Relaxed surfaces of ScAl3N4 (Amm2)

Miller indices refer to the conventional cell with roughly a = 3.2 Å, b = 6.4 Å, c = 9.1 Å. A slab's termination, or an adsorbate's site, needn't be the most stable one. Unless it was free, the lattice is the bulk crystal's, which may come from another functional.

A (124) slab (21 Al, 28 N and 7 Sc atoms), relaxed in r2SCAN with the first 24 atoms held:
56
Lattice="6.3625 0 0 -0.034 8.9973 0 0 0 24.6091" pbc="T T F"
N 3.252 3.368 10.631
Sc 1.582 2.243 10.715
Al 4.756 2.257 10.702
N 6.267 3.427 10.714
Al 1.554 6.742 10.725
Al 4.759 6.728 10.722
N 3.156 7.867 10.71
N -0.029 7.808 10.797
N 4.834 5.612 12.222
N 4.772 1.113 12.301
Sc 3.164 4.487 12.305
Al 6.338 4.501 12.293
N 1.487 5.67 12.304
Al -0.022 8.971 12.312
Al 3.136 8.985 12.316
N 1.587 1.054 12.387
N 0.053 7.855 13.812
Al 1.594 2.217 13.903
Al 4.752 2.231 13.907
N -0.009 3.356 13.892
Al 1.558 6.744 13.883
Sc 4.746 6.73 13.896
N 3.069 7.913 13.895
N 3.169 3.297 13.978
Sc 4.757 6.464 7.317
N 0.062 7.517 7.432
N 3.193 3.486 7.59
N -0.004 3.388 7.678
N 3.224 7.687 7.663
Al 1.622 2.571 7.769
Al 1.656 6.82 7.814
Al 4.744 2.577 7.854
N 1.674 1.104 8.909
Sc 6.291 8.904 8.928
Al 3.168 8.959 9.036
N 4.676 1.188 9.087
Al -0.015 4.543 9.181
Al 3.201 4.55 9.157
N 1.598 5.573 9.212
N 4.776 5.579 9.202
N 1.585 5.557 15.435
Al 3.168 0.001 15.482
N 1.68 1.137 15.496
N 4.665 1.163 15.482
Al 0.02 4.431 15.514
Al 3.141 4.435 15.546
N 4.763 5.458 15.59
Sc -0.029 8.994 15.567
Al 4.733 2.523 16.754
Al 1.61 6.841 16.79
Al 4.752 6.808 16.864
N 3.185 7.739 16.913
N -0.012 3.258 16.963
N 3.184 3.367 17.068
N 0.002 7.593 17.103
Sc 1.619 2.202 17.285

A (010) slab (12 Al, 16 N and 4 Sc atoms), relaxed in r2SCAN:
32
Lattice="3.1725 0 0 0 8.9984 0 0 0 27.6186" pbc="T T F"
N 0 5.62 7.57
Al 1.586 6.423 7.781
Sc 0 0.289 8.902
N 1.586 7.989 8.88
Al 0 4.335 8.964
N 1.586 3.318 9.201
N 0 5.8 10.483
Al 1.586 6.849 10.591
N 0 1.11 10.717
Al 1.586 2.231 10.699
Sc 0 4.511 12.127
N 1.586 7.89 12.217
N 1.586 3.239 12.263
Al 0 8.995 12.259
N 0 1.161 13.772
Al 1.586 2.233 13.828
N 0 5.66 13.846
Al 1.586 6.732 13.791
N 1.586 3.391 15.402
Al 0 4.495 15.359
N 1.586 7.738 15.356
Sc 0 0.012 15.491
N 0 5.609 16.901
Al 1.586 6.731 16.92
Al 1.586 2.35 17.028
N 0 1.301 17.136
N 1.586 7.817 18.418
N 1.586 3.49 18.739
Sc 0 4.789 18.717
Al 0 8.835 18.655
Al 1.586 1.924 19.838
N 0 1.121 20.048

A (100) slab (18 Al, 24 N and 6 Sc atoms), relaxed in r2SCAN with the first 16 atoms held:
48
Lattice="5.5151 0 0 -1.8259 5.2041 0 0 0 32.349" pbc="T T F"
Al 2.766 0.019 13.795
N 4.501 0.719 13.795
Al 4.587 2.588 13.795
N 0.922 3.256 13.795
Sc 0 0 15.381
N 1.935 0.685 15.381
Al 1.857 2.593 15.381
N 3.683 3.152 15.381
Al 2.766 0.019 16.968
N 4.501 0.719 16.968
Al 4.587 2.588 16.968
N 0.922 3.256 16.968
Sc 0 0 18.554
N 1.935 0.685 18.554
Al 1.857 2.593 18.554
N 3.683 3.152 18.554
N 4.417 0.778 7.314
Al -0.821 2.506 7.696
N 0.773 3.361 7.654
Al 1.053 5.149 7.696
Sc -1.818 5.198 8.86
N 1.901 0.744 9.067
Al 1.803 2.632 9.071
N 3.616 3.164 9.067
N 4.513 0.71 10.529
Al 2.757 0.031 10.642
Al 4.573 2.592 10.642
N 0.895 3.275 10.678
Sc 5.505 0.007 12.166
N 1.934 0.696 12.216
Al 1.845 2.602 12.227
N 3.673 3.149 12.216
Al 2.763 0.021 20.138
Al 4.584 2.59 20.138
N 0.91 3.264 20.108
N 4.513 0.71 20.184
Al 1.849 2.599 21.637
N 1.919 0.696 21.702
N 3.668 3.162 21.702
Sc 5.483 0.023 21.843
N 0.88 3.286 23.231
Al 2.708 0.02 23.329
Al 4.567 2.642 23.329
N 4.435 0.766 23.463
Al 2.006 2.487 24.49
N 1.738 0.727 24.775
N 3.579 3.323 24.775
Sc 5.407 0.077 25.122

A (124) slab (33 Al, 44 N and 11 Sc atoms), relaxed in r2SCAN with the first 26 atoms held:
88
Lattice="6.3625 0 0 -0.034 8.9973 0 0 0 30.9716" pbc="T T F"
N 1.587 1.054 12.387
N 0.053 7.855 13.812
Al 1.594 2.217 13.903
Al 4.752 2.231 13.907
N -0.009 3.356 13.892
Al 1.558 6.744 13.883
Sc 4.746 6.73 13.896
N 3.069 7.913 13.895
N 3.169 3.297 13.978
N 1.669 1.101 15.403
N 4.685 1.159 15.486
Al 3.176 4.461 15.494
Al 6.334 4.475 15.497
N 1.573 5.599 15.482
Sc -0.034 8.973 15.486
Al 3.14 8.987 15.474
N 4.751 5.54 15.569
N 3.251 3.344 16.994
Sc 1.581 2.219 17.077
Al 4.755 2.233 17.065
N 6.267 3.403 17.076
Al 1.554 6.718 17.088
Al 4.758 6.704 17.084
N 3.155 7.843 17.073
N -0.029 7.784 17.159
N 4.833 5.588 18.584
Sc 4.789 6.349 7.322
N 0.099 7.402 7.394
N 3.226 3.521 7.592
Al 1.657 2.592 7.736
N 0.026 3.406 7.716
N 3.274 7.605 7.678
Al 1.695 6.745 7.839
Al 4.768 2.596 7.882
N 1.701 1.061 8.782
Sc 6.306 8.877 8.798
Al 3.195 8.934 8.989
N 4.703 1.168 9.067
Al 3.216 4.527 9.204
N 4.801 5.545 9.244
Al 0.017 4.52 9.258
N 1.625 5.561 9.293
Sc 1.57 2.107 10.635
N 3.245 3.275 10.62
Al 4.776 2.189 10.74
Al 4.774 6.775 10.686
N -0.008 7.886 10.705
N 3.16 7.905 10.718
N 6.292 3.364 10.78
Al 1.565 6.792 10.786
N 4.833 5.62 12.195
N 4.774 1.092 12.32
Sc 3.155 4.467 12.279
Al 6.339 4.49 12.313
N 1.48 5.679 12.323
Al -0.022 8.968 12.289
Al 3.141 8.984 12.323
N 4.775 1.079 18.641
Sc 3.156 4.451 18.689
Al 6.339 4.465 18.651
N 1.476 5.647 18.651
Al -0.018 8.949 18.694
Al 3.139 8.962 18.663
N 1.593 1.027 18.775
Al 4.77 2.191 20.214
N 0.007 3.305 20.216
Al 1.555 6.738 20.194
N 0.051 7.865 20.233
N 3.07 7.893 20.221
Al 1.602 2.164 20.326
Sc 4.752 6.693 20.274
N 3.184 3.24 20.357
N 4.674 1.132 21.82
Al 0.037 4.391 21.845
N 1.598 5.523 21.753
Al 3.15 8.958 21.831
N 1.695 1.091 21.901
Al 3.151 4.401 21.898
N 4.78 5.407 21.941
Sc -0.028 8.966 21.985
Al 4.739 2.498 23.083
Al 1.63 6.79 23.125
Al 4.776 6.745 23.228
N 3.213 7.682 23.245
N 0.002 3.222 23.298
N 3.198 3.348 23.43
N 0.024 7.524 23.486
Sc 1.635 2.188 23.669
